Relaxed structures from a DFT study of these cases:
- an O vacancy near the interface of amorphous Al2O3 on amorphous InGaZn4O7
- an O vacancy with added S near the interface of amorphous Al2O3 on amorphous InGaZn4O7

They can include metastable forms and reference structures, such as a clean host or a free molecule. Learned potentials proposed many of the starting structures, and made any amorphous part.

A periodic cell (Al52Ga11In11O154SZn44, charge +3, net moment 1 μB), relaxed in r2SCAN:
273
Lattice="11 0 0 0 11 0 0 0 25.5228" pbc="T T T"
Zn 3.595 4.409 0.038
O 2.201 0.326 0.066
Al 3.637 1.363 0.066
Zn 0.564 1.331 0.176
O 5.551 3.93 0.17
O 8.566 7.753 0.196
Al 10.697 4.588 0.366
Zn 2.293 6.955 0.355
Zn 10.536 7.908 0.397
Zn 5.111 8.658 0.397
Ga 6.673 0.518 0.503
In 7.551 5.827 0.633
O 7.017 9.744 0.613
O 3.231 8.836 0.804
Zn 8.642 2.343 1.398
O 3.011 5.6 1.456
O 6.046 7.217 1.476
O 3.982 1.886 1.728
O 10.438 1.571 1.834
O 6.907 1.39 2.114
O 7.774 4.03 2.058
O 0.888 7.617 2.09
In 7.772 8.476 2.137
In 5.726 3.208 2.247
O 10.848 4.489 2.17
Zn 4.481 6.513 2.374
Zn 1.361 5.723 2.569
Zn 2.375 8.884 2.614
O 8.762 6.673 2.66
Zn 10.733 10.908 2.761
Ga 3.059 0.952 3.04
O 9.558 9.395 2.992
O 1.685 10.67 3.075
Zn 0.338 2.783 3.161
O 4.885 4.864 3.333
Zn 10.478 7.658 3.487
In 8.96 4.832 3.634
O 3.822 7.901 3.632
O 6.988 9.646 3.706
Zn 6.342 0.622 3.811
O 2.161 2.415 3.826
O 4.42 10.972 3.821
O 5.531 2.462 4.371
Zn 5.274 8.963 4.407
O 1.946 5.475 4.455
In 3.411 3.868 4.624
Ga 8.708 10.01 4.633
O 10.193 3.348 4.727
O 10.321 0.178 4.81
Zn 5.74 5.777 4.822
O 0.947 8.365 4.832
O 9.954 6.309 5.111
Zn 2.628 7.303 5.071
Zn 1.098 10.319 5.127
O 7.558 5.02 5.263
O 7.739 0.475 5.401
O 6.358 7.397 5.59
Zn 4.334 0.571 5.669
In 0.378 4.821 5.753
Zn 9.457 1.578 5.885
Ga 8.138 6.852 5.932
O 8.914 8.661 5.874
In 6.459 3.257 6.111
O 4.655 4.636 6.072
O 2.485 0.246 6.17
O 5.09 9.776 6.18
In 10.778 7.943 6.566
O 1.835 3.576 6.653
O 3.334 7.741 6.838
Zn 1.525 1.656 6.946
Zn 6.664 10.783 6.9
O 5.445 1.454 7.044
O 8.226 2.486 7.104
Zn 5.375 8.177 7.24
O 0.603 6.169 7.445
O 0.825 9.467 7.446
Zn 2.825 9.612 7.392
O 10.701 1.495 7.533
O 8.7 6.839 7.767
Zn 4.692 5.102 7.935
O 6.287 4.037 8.16
Zn 2.364 6.796 8.2
O 6.683 9.511 8.375
Zn 4.217 1.18 8.536
Ga 1.979 3.82 8.505
O 5.606 6.739 8.505
Zn 0.042 10.82 8.542
Zn 9.764 2.874 8.551
Zn 6.98 2.321 8.725
O 2.559 2.103 8.89
Zn 7.314 5.592 8.863
Zn 10.24 5.718 8.906
O 3.861 10.288 8.913
O 3.139 5.102 9.091
In 8.32 8.463 9.165
O 8.81 4.434 9.324
O 0.398 3.977 9.405
O 9.513 10.106 9.573
O 5.693 1.357 9.873
O 2.399 7.686 9.853
O 8.548 1.999 9.982
Zn 5.676 10.229 10.038
O 1.128 10.929 10.169
O 10.408 7.109 10.251
Zn 5.475 7.316 10.342
O 7.496 7.007 10.434
Ga 8.591 0.333 10.729
In 2.821 9.588 10.665
In 2.061 1.669 10.942
Ga 1.069 7.239 11.014
Ga 8.416 3.578 11.098
Zn 3.45 5.152 11.125
O 6.598 3.874 11.245
O 4.772 8.874 11.241
O 7.249 10.222 11.191
Zn 10.777 9.938 11.33
Ga 5.444 2.402 11.357
Zn 0.382 4.387 11.38
O 3.74 3.192 11.511
Zn 8.993 6.921 11.731
O 3.321 0.278 11.827
O 9.553 4.858 11.84
O 4.912 6.184 11.877
O 1.689 5.754 11.99
O 1.172 8.793 11.993
O 9.816 0.403 12.076
O 0.718 2.657 12.162
Zn 6.516 5.385 12.555
O 9.387 8.671 12.586
O 8.4 2.445 12.818
O 5.655 1.301 12.897
Zn 4.724 7.869 12.984
Zn 7.702 9.573 12.952
Ga 10.175 1.949 13.109
Al 4.075 0.499 13.376
Zn 4.009 3.397 13.534
O 7.981 6.258 13.559
Zn 10.997 8.606 13.65
Zn 9.606 5.21 13.794
O 2.981 7.541 13.833
Al 1.912 6.11 13.973
Ga 7.124 1.844 14.056
O 0.126 6.669 14.12
O 6.404 8.427 14.078
O 3.272 1.739 14.25
Zn 1.535 2.587 14.23
O 2.577 4.458 14.195
O 0.202 1.138 14.348
S 6.049 3.914 14.317
O 4.213 9.979 14.35
O 10.435 3.636 14.388
O 7.223 10.824 14.547
O 1.214 9.576 14.843
Al 7.59 7.335 14.954
Al 2.845 8.89 14.956
Al 5.801 9.836 15.248
Al 0.335 10.949 15.561
O 7.867 1.876 15.838
O 9.129 7.777 15.802
O 1.696 6.051 15.9
O 4.245 5.79 15.958
Al 0.055 6.776 15.973
O 9.682 10.375 15.982
Al 8.129 0.173 16.088
Al 10.726 3.782 16.102
Al 2.857 4.548 16.07
O 1.467 3.264 16.228
O 6.747 6.494 16.211
O 4.615 3.397 16.316
Al 5.794 4.975 16.418
O 5.362 0.205 16.538
O 10.074 5.417 16.547
O 3.176 8.407 16.608
O 6.513 9.002 16.668
O 0.887 0.573 17.026
Al 9.716 8.934 17.019
Al 4.869 1.815 17.136
O 7.374 4.248 17.107
O 0.321 8.185 17.092
O 9.845 2.929 17.293
Al 3.523 6.565 17.402
Al 1.623 2.019 17.522
Al 7.967 2.579 17.554
Al 8.636 5.361 17.633
O 7.729 0.028 17.812
Al 6.469 7.505 17.78
O 3.296 1.547 17.911
O 3.011 4.776 17.872
Al 1.899 8.655 17.869
Al 6.078 10.28 18.004
O 6.186 2.347 18.233
O 5.133 6.388 18.32
O 7.847 6.661 18.551
O 2.497 7.231 18.666
O 9.47 9.439 18.698
O 2.21 10.079 18.821
O 1.119 2.955 18.921
O 5.839 8.787 19
O 8.792 1.932 19.131
Al 10.221 3.084 19.144
O 9.235 4.617 19.171
O 5.097 0.151 19.34
Al 8.945 0.165 19.289
Al 3.334 0.372 19.254
Al 2.521 4.204 19.462
Al 5.781 3.116 19.755
O 3.966 3.147 20.074
O 6.505 4.713 20.084
O 1.168 5.304 20.08
Al 5.231 5.94 20.067
O 0.748 8.425 20.119
Al 10.017 8.526 20.092
Al 8.21 5.652 20.206
O 10.682 0.265 20.274
Al 2.045 6.974 20.36
Al 1.195 10.163 20.429
O 9.346 7.023 20.505
O 3.601 5.617 20.624
Al 5.008 8.674 20.579
O 7.749 10.792 20.585
O 2.456 0.451 20.793
Al 6.11 0.37 20.905
O 10.575 3.031 20.968
O 3.288 8.378 20.999
O 5.899 2.091 21.175
O 5.866 7.196 21.16
Al 0.613 4.365 21.439
Al 10.76 1.429 21.697
O 9.559 9.21 21.682
O 5.295 9.998 21.677
Al 4.222 2.668 21.848
O 2.24 3.754 22.058
O 8.396 5.572 22.069
O 1.845 6.649 22.157
Al 9.049 7.316 22.23
Al 8.408 10.482 22.257
O 0.976 10.078 22.363
O 9.242 1.13 22.533
Al 3.317 5.364 22.515
Al 2.368 0.333 22.59
O 3.969 1.171 22.781
O 4.732 4.115 22.81
Al 2.973 8.103 22.771
O 6.839 0.339 23.009
O 1.08 1.62 22.974
O 10.828 4.812 22.983
O 7.639 7.976 23.006
Al 5.984 7.255 23.079
O 4.225 6.868 23.154
O 10.451 7.509 23.324
O 7.575 3.399 23.401
Al 8.995 4.579 23.355
Al 10.632 9.336 23.387
Al 5.075 10.59 23.407
Al 7.908 1.678 23.549
O 3.267 9.873 23.522
Al 0.837 6.362 23.676
Al 1.666 3.277 23.797
O 8.974 9.961 23.93
Al 6.061 4.241 23.983
O 2.31 5.109 24.102
O 5.772 8.89 24.119
O 6.534 5.912 24.208
O 1.948 7.884 24.249
Al 7.707 8.902 24.574
O 3.045 2.748 24.779
Al 2.14 9.588 25.043
O 5.066 0.431 25.107
O 0.418 3.173 25.135
O 9.091 4.744 25.142
O 0.314 9.573 25.105
O 8.041 1.496 25.277
O 0.371 6.147 25.452

A periodic cell (Al52Ga11In11O154SZn44, charge +1, net moment 1 μB), relaxed in r2SCAN:
273
Lattice="11 0 0 0 11 0 0 0 25.5228" pbc="T T T"
Al 3.611 1.361 0.056
Zn 3.558 4.405 0.055
Zn 0.539 1.333 0.21
O 5.518 3.923 0.181
O 8.536 7.746 0.177
Al 10.668 4.581 0.362
Zn 2.225 6.979 0.402
Zn 10.493 7.904 0.446
Zn 5.072 8.643 0.403
Ga 6.63 0.502 0.522
O 6.977 9.729 0.601
In 7.536 5.808 0.675
O 3.193 8.85 0.805
Zn 8.609 2.31 1.423
O 6.001 7.195 1.439
O 2.977 5.6 1.45
O 3.944 1.886 1.71
O 10.409 1.556 1.838
O 6.866 1.373 2.124
O 7.748 3.985 2.076
O 0.865 7.6 2.082
In 7.735 8.444 2.134
O 10.836 4.47 2.153
In 5.689 3.195 2.279
Zn 4.449 6.515 2.383
Zn 1.339 5.696 2.589
O 8.708 6.606 2.579
Zn 2.341 8.895 2.648
Zn 10.711 10.893 2.807
Ga 3.04 0.95 3.049
O 9.528 9.361 2.963
O 1.663 10.683 3.039
Zn 0.332 2.772 3.166
O 4.873 4.876 3.324
Zn 10.47 7.67 3.511
In 8.949 4.814 3.639
O 3.787 7.901 3.619
O 6.943 9.568 3.67
Zn 6.323 0.595 3.829
O 2.155 2.431 3.81
O 4.408 10.968 3.785
O 5.442 2.492 4.397
O 1.943 5.452 4.448
Zn 5.227 8.98 4.427
Ga 8.651 10.001 4.617
O 10.203 3.36 4.712
In 3.43 3.845 4.659
O 10.286 0.152 4.8
Zn 5.737 5.775 4.822
O 0.933 8.363 4.81
O 9.957 6.302 5.06
Zn 2.607 7.281 5.07
Zn 1.035 10.314 5.225
O 7.663 0.433 5.342
O 7.559 5.018 5.26
Zn 4.334 0.609 5.641
O 6.368 7.396 5.568
In 0.379 4.818 5.756
O 8.924 8.639 5.836
Zn 9.439 1.585 5.876
Ga 8.136 6.85 5.923
O 2.484 0.29 6.135
O 4.652 4.677 6.083
In 6.46 3.258 6.153
O 5.002 9.781 6.199
In 10.779 7.942 6.573
O 1.852 3.594 6.665
O 3.298 7.701 6.814
Zn 6.627 10.798 6.879
O 5.425 1.474 7.039
Zn 1.535 1.671 6.966
O 8.214 2.482 7.098
Zn 5.383 8.15 7.21
Zn 2.943 9.624 7.308
O 0.597 6.167 7.44
O 0.853 9.504 7.364
O 10.734 1.494 7.557
O 8.739 6.85 7.747
Zn 4.714 5.143 7.954
O 6.269 4.041 8.187
Zn 2.369 6.807 8.208
O 6.734 9.599 8.384
Zn 4.232 1.189 8.537
Zn 9.714 2.868 8.482
Ga 2.001 3.843 8.52
O 5.636 6.772 8.527
Zn 0.079 10.816 8.535
Zn 6.989 2.327 8.734
O 2.589 2.133 8.911
Zn 7.325 5.585 8.869
Zn 10.275 5.708 8.939
O 3.874 10.305 8.904
O 3.158 5.122 9.117
In 8.3 8.473 9.11
O 8.843 4.442 9.331
O 0.448 4.001 9.451
O 9.559 10.057 9.58
O 5.685 1.378 9.898
O 2.439 7.692 9.863
O 8.585 1.989 9.982
Zn 5.717 10.268 10.032
O 1.163 10.923 10.162
O 10.491 7.084 10.294
Zn 5.508 7.368 10.338
O 7.538 7.047 10.448
In 2.85 9.614 10.639
Ga 8.641 0.318 10.707
In 2.056 1.679 10.927
Ga 8.461 3.585 11.068
Zn 3.513 5.148 11.134
Ga 1.148 7.227 11.053
O 6.642 3.883 11.204
O 7.266 10.292 11.24
O 4.789 8.92 11.257
Zn 10.812 9.854 11.291
Ga 5.457 2.451 11.359
Zn 0.412 4.41 11.397
O 3.755 3.211 11.591
Zn 9.039 6.957 11.722
O 3.294 0.303 11.867
O 9.584 4.857 11.863
O 4.958 6.212 11.872
O 9.881 0.343 12.048
O 1.24 8.776 12.037
O 1.753 5.752 12.053
O 0.723 2.657 12.183
Zn 6.595 5.424 12.502
O 9.441 8.664 12.647
O 8.443 2.41 12.793
O 5.636 1.369 12.944
Ga 10.186 1.862 13.049
Zn 4.775 7.896 12.959
Zn 7.766 9.603 12.951
Al 4.105 0.504 13.372
O 8.059 6.33 13.561
Zn 4.084 3.417 13.661
Zn 0.053 8.584 13.677
Zn 9.629 5.24 13.8
O 3.083 7.517 13.904
Ga 7.154 1.9 14.045
Al 2.006 6.098 14.003
O 6.437 8.471 14.082
O 3.169 1.711 14.238
Zn 1.441 2.696 14.204
S 6.179 3.991 14.238
O 2.553 4.424 14.253
O 0.259 6.663 14.251
O 0.169 1.185 14.399
O 10.445 3.697 14.442
O 4.243 10.004 14.351
O 7.227 10.859 14.564
Al 7.651 7.401 14.929
O 1.264 9.607 14.852
Al 2.891 8.912 14.963
Al 5.826 9.848 15.255
Al 0.35 10.958 15.568
O 7.883 1.904 15.831
O 9.13 7.776 15.854
O 4.096 2.914 15.952
O 9.689 10.374 15.972
Al 8.153 0.198 16.077
Al 2.862 4.342 16.144
O 4.345 5.467 16.092
O 1.893 6.05 16.052
Al 0.231 6.731 16.077
Al 10.68 3.764 16.155
Al 6.03 5.027 16.236
O 6.718 6.613 16.172
O 1.38 3.219 16.3
O 5.304 0.172 16.563
O 3.239 8.423 16.606
O 10.187 5.434 16.674
O 6.544 9.052 16.696
Al 9.752 8.938 17.012
O 0.844 0.521 17.079
Al 4.702 1.737 17.114
O 7.464 4.303 17.063
O 0.371 8.208 17.102
O 9.794 2.924 17.351
Al 3.454 6.397 17.415
Al 7.926 2.587 17.537
Al 1.543 1.976 17.599
Al 8.705 5.4 17.689
O 7.718 0.114 17.806
Al 6.426 7.546 17.787
Al 1.974 8.651 17.85
O 3.206 1.499 18.017
O 3.017 4.638 17.954
Al 6.083 10.313 18.012
O 6.031 2.491 18.078
O 5.049 6.513 18.368
O 7.793 6.655 18.545
O 2.438 7.181 18.648
O 9.453 9.458 18.686
O 2.233 10.025 18.878
O 1.036 2.92 18.995
O 5.87 8.843 19.033
O 8.684 1.972 19.179
Al 10.149 3.089 19.2
O 9.203 4.641 19.234
O 5.111 0.21 19.347
Al 8.921 0.194 19.291
Al 3.329 0.333 19.322
Al 2.463 4.159 19.539
Al 5.698 3.117 19.699
O 6.432 4.71 20.047
O 3.916 3.098 20.134
O 1.1 5.303 20.09
Al 5.163 5.946 20.052
Al 9.973 8.539 20.093
Al 8.122 5.671 20.219
O 0.702 8.412 20.164
O 10.655 0.282 20.274
Al 1.995 6.962 20.352
O 9.263 7.051 20.499
Al 1.165 10.144 20.452
O 3.55 5.585 20.634
Al 5 8.655 20.579
O 7.742 10.786 20.587
O 2.425 0.421 20.83
Al 6.114 0.37 20.928
O 10.495 3.039 21.021
O 3.279 8.347 20.995
O 5.923 2.107 21.134
O 5.843 7.171 21.16
Al 0.531 4.39 21.46
Al 10.738 1.431 21.717
O 9.532 9.218 21.687
O 5.27 9.993 21.665
Al 4.28 2.636 21.864
O 2.151 3.787 22.054
O 8.339 5.581 22.069
O 1.811 6.65 22.159
Al 9.013 7.324 22.231
Al 8.389 10.481 22.263
O 0.928 10.089 22.386
Al 3.266 5.343 22.517
Al 2.34 0.328 22.618
O 9.22 1.122 22.553
O 3.969 1.15 22.773
O 4.701 4.097 22.822
Al 2.95 8.077 22.77
O 6.807 0.346 22.979
O 1.065 1.625 22.971
O 10.756 4.85 22.994
O 7.601 7.985 22.999
Al 5.956 7.235 23.084
O 4.199 6.84 23.151
O 10.418 7.513 23.315
O 7.534 3.392 23.405
Al 8.935 4.595 23.366
Al 10.597 9.331 23.408
Al 5.045 10.565 23.405
O 3.239 9.855 23.507
Al 7.88 1.675 23.561
Al 0.803 6.368 23.687
Al 1.644 3.275 23.793
O 8.936 9.959 23.936
Al 6.026 4.238 24.008
O 2.27 5.101 24.105
O 5.728 8.878 24.111
O 6.524 5.902 24.208
O 1.925 7.873 24.252
Al 7.673 8.892 24.58
O 3.035 2.748 24.756
Al 2.107 9.578 25.041
O 5.036 0.42 25.096
O 0.394 3.168 25.124
O 0.282 9.554 25.116
O 9.053 4.726 25.15
O 7.994 1.481 25.284
O 0.324 6.148 25.448
O 2.168 0.334 25.515

A periodic cell (Al52Ga11In11O154SZn44, charge +1, net moment 1 μB), relaxed in r2SCAN:
273
Lattice="11 0 0 0 11 0 0 0 25.5228" pbc="T T T"
O 2.181 0.332 0.011
Al 3.624 1.361 0.06
Zn 3.577 4.405 0.053
Zn 0.55 1.326 0.219
O 5.534 3.914 0.176
O 8.553 7.744 0.179
Al 10.684 4.576 0.369
Zn 2.24 6.982 0.41
Zn 10.51 7.899 0.437
Zn 5.088 8.641 0.405
Ga 6.648 0.501 0.525
O 7.001 9.73 0.604
In 7.552 5.806 0.667
O 3.21 8.849 0.812
Zn 8.622 2.309 1.431
O 6.017 7.191 1.441
O 2.991 5.596 1.45
O 3.957 1.885 1.716
O 10.419 1.55 1.845
O 6.88 1.37 2.131
O 7.758 3.986 2.073
O 0.878 7.596 2.08
In 7.748 8.441 2.135
O 10.847 4.467 2.158
In 5.701 3.191 2.277
Zn 4.464 6.51 2.384
Zn 1.353 5.691 2.587
O 8.725 6.604 2.581
Zn 2.354 8.892 2.652
Zn 10.716 10.888 2.811
Ga 3.049 0.945 3.049
O 9.536 9.356 2.971
O 1.67 10.676 3.047
Zn 0.337 2.767 3.171
O 4.88 4.87 3.326
Zn 10.476 7.659 3.504
In 8.95 4.812 3.644
O 3.796 7.893 3.623
O 6.951 9.561 3.675
Zn 6.33 0.591 3.835
O 2.16 2.422 3.811
O 4.415 10.961 3.789
O 5.452 2.486 4.398
O 1.948 5.445 4.449
Zn 5.238 8.968 4.435
Ga 8.656 9.993 4.624
O 10.2 3.354 4.712
In 3.435 3.836 4.655
O 10.289 0.146 4.806
Zn 5.738 5.768 4.828
O 0.939 8.356 4.807
O 9.957 6.297 5.064
Zn 2.613 7.272 5.07
Zn 1.043 10.309 5.216
O 7.56 5.013 5.268
O 7.667 0.421 5.356
Zn 4.336 0.594 5.645
O 6.364 7.388 5.578
In 0.378 4.812 5.753
O 8.924 8.631 5.846
Zn 9.438 1.579 5.883
Ga 8.133 6.845 5.933
O 2.484 0.28 6.139
O 4.652 4.665 6.085
In 6.457 3.251 6.159
O 5 9.767 6.206
In 10.784 7.937 6.565
O 1.843 3.582 6.661
O 3.291 7.691 6.818
Zn 6.628 10.774 6.888
O 5.428 1.459 7.042
Zn 1.528 1.657 6.969
O 8.215 2.483 7.107
Zn 5.384 8.138 7.226
Zn 2.938 9.613 7.308
O 0.582 6.159 7.439
O 0.848 9.496 7.37
O 10.725 1.489 7.561
O 8.712 6.835 7.761
Zn 4.694 5.121 7.958
O 6.25 4.022 8.205
Zn 2.353 6.802 8.208
O 6.733 9.562 8.387
Zn 4.224 1.177 8.535
Zn 9.708 2.86 8.503
Ga 1.978 3.828 8.515
O 5.607 6.75 8.54
Zn 0.06 10.807 8.531
Zn 6.989 2.305 8.724
O 2.579 2.121 8.901
Zn 7.304 5.582 8.86
Zn 10.243 5.699 8.924
O 3.871 10.29 8.905
O 3.129 5.114 9.108
In 8.308 8.461 9.15
O 8.811 4.433 9.348
O 0.416 3.99 9.435
O 9.544 10.074 9.598
O 5.691 1.355 9.885
O 2.408 7.681 9.868
O 8.562 1.987 10.012
Zn 5.7 10.236 10.028
O 1.154 10.925 10.152
O 10.442 7.094 10.264
Zn 5.494 7.344 10.354
O 7.511 7.025 10.464
In 2.838 9.599 10.639
Ga 8.612 0.315 10.74
In 2.056 1.665 10.927
Ga 1.093 7.235 11.04
Ga 8.439 3.588 11.081
Zn 3.466 5.162 11.114
O 7.248 10.256 11.236
O 6.619 3.865 11.283
O 4.77 8.887 11.263
Zn 10.808 9.918 11.296
Ga 5.452 2.404 11.355
Zn 0.393 4.39 11.39
O 3.749 3.2 11.524
Zn 9.019 6.924 11.724
O 3.308 0.286 11.841
O 9.566 4.864 11.864
O 4.917 6.184 11.893
O 1.706 5.752 12.03
O 1.189 8.788 12.016
O 9.841 0.363 12.093
O 0.725 2.65 12.176
Zn 6.538 5.405 12.536
O 9.376 8.621 12.653
O 8.425 2.447 12.848
O 5.648 1.316 12.918
Zn 4.716 7.875 12.977
Zn 7.708 9.552 12.954
Ga 10.184 1.909 13.09
Al 4.065 0.511 13.381
Zn 4.004 3.395 13.528
O 7.97 6.229 13.603
Zn 0.007 8.611 13.651
Zn 9.617 5.22 13.803
O 2.996 7.541 13.869
Al 1.932 6.11 13.996
Ga 7.134 1.841 14.052
O 6.395 8.421 14.1
Zn 1.519 2.614 14.228
O 2.591 4.461 14.233
O 0.156 6.676 14.173
O 3.255 1.745 14.262
S 6.053 3.919 14.303
O 0.181 1.169 14.394
O 10.482 3.678 14.413
O 4.21 9.995 14.364
O 7.221 10.82 14.567
O 1.219 9.592 14.855
Al 7.581 7.33 14.969
Al 2.848 8.906 14.964
Al 5.796 9.834 15.252
Al 0.337 10.958 15.578
O 9.097 7.778 15.845
O 7.861 1.877 15.852
O 4.259 5.78 15.987
O 1.738 6.056 15.959
Al 0.095 6.768 16.009
O 9.684 10.38 15.998
Al 8.129 0.175 16.093
Al 10.741 3.796 16.125
Al 2.89 4.516 16.099
O 6.745 6.488 16.238
O 1.477 3.261 16.26
O 4.617 3.382 16.312
Al 5.806 4.953 16.383
O 5.355 0.209 16.553
O 10.097 5.431 16.599
O 3.178 8.425 16.62
O 6.467 8.994 16.687
Al 9.714 8.936 17.025
O 0.891 0.556 17.053
Al 4.862 1.818 17.141
O 7.378 4.247 17.107
O 0.323 8.198 17.104
O 9.846 2.935 17.302
Al 3.492 6.55 17.408
Al 1.616 2.008 17.538
Al 7.968 2.584 17.555
Al 8.626 5.374 17.639
O 7.725 0.011 17.817
Al 6.445 7.505 17.796
O 3.293 1.545 17.93
O 3.02 4.762 17.904
Al 1.905 8.669 17.87
Al 6.068 10.28 18.011
O 6.184 2.347 18.24
O 5.092 6.438 18.361
O 7.819 6.652 18.577
O 2.464 7.231 18.669
O 9.469 9.434 18.709
O 1.11 2.944 18.942
O 2.215 10.069 18.852
O 5.861 8.802 19.033
O 8.788 1.923 19.13
Al 10.211 3.084 19.149
O 9.213 4.611 19.181
Al 8.937 0.157 19.291
Al 3.329 0.373 19.273
O 5.091 0.157 19.354
Al 2.512 4.197 19.485
Al 5.767 3.109 19.76
O 3.956 3.128 20.093
O 6.481 4.708 20.089
O 1.147 5.301 20.086
Al 5.208 5.937 20.077
O 0.737 8.423 20.15
Al 10.009 8.521 20.104
Al 8.188 5.651 20.211
O 10.674 0.262 20.285
Al 2.029 6.972 20.365
Al 1.188 10.16 20.446
O 9.338 7.016 20.511
O 3.581 5.601 20.634
Al 5.006 8.662 20.591
O 7.746 10.795 20.593
O 2.447 0.447 20.812
Al 6.106 0.363 20.917
O 10.553 3.029 20.974
O 3.287 8.361 21.009
O 5.899 2.086 21.184
O 5.855 7.182 21.175
Al 0.591 4.365 21.446
Al 10.747 1.429 21.704
O 9.544 9.207 21.686
O 5.287 9.991 21.683
Al 4.225 2.654 21.861
O 2.217 3.753 22.055
O 8.377 5.567 22.071
O 1.833 6.643 22.163
Al 9.037 7.31 22.236
Al 8.401 10.479 22.265
O 0.958 10.079 22.38
O 9.231 1.129 22.545
Al 3.297 5.349 22.524
Al 2.354 0.329 22.609
O 3.962 1.159 22.787
O 4.721 4.104 22.817
Al 2.968 8.084 22.782
O 6.829 0.33 23.01
O 1.07 1.623 22.967
O 10.802 4.81 22.985
O 7.625 7.974 23.006
Al 5.975 7.237 23.092
O 4.215 6.846 23.163
O 10.443 7.502 23.316
O 7.558 3.387 23.405
Al 8.97 4.576 23.364
Al 10.62 9.325 23.403
Al 5.064 10.571 23.416
O 3.257 9.857 23.519
Al 7.895 1.668 23.567
Al 0.829 6.357 23.689
Al 1.653 3.27 23.799
O 8.963 9.955 23.934
Al 6.046 4.232 24.001
O 2.286 5.095 24.1
O 5.751 8.875 24.118
O 6.538 5.897 24.209
O 1.942 7.869 24.258
Al 7.694 8.894 24.58
O 3.042 2.749 24.766
Al 2.125 9.579 25.046
O 5.05 0.42 25.106
O 0.407 3.161 25.134
O 9.076 4.725 25.145
O 0.301 9.551 25.114
O 8.014 1.482 25.292
O 0.344 6.139 25.448
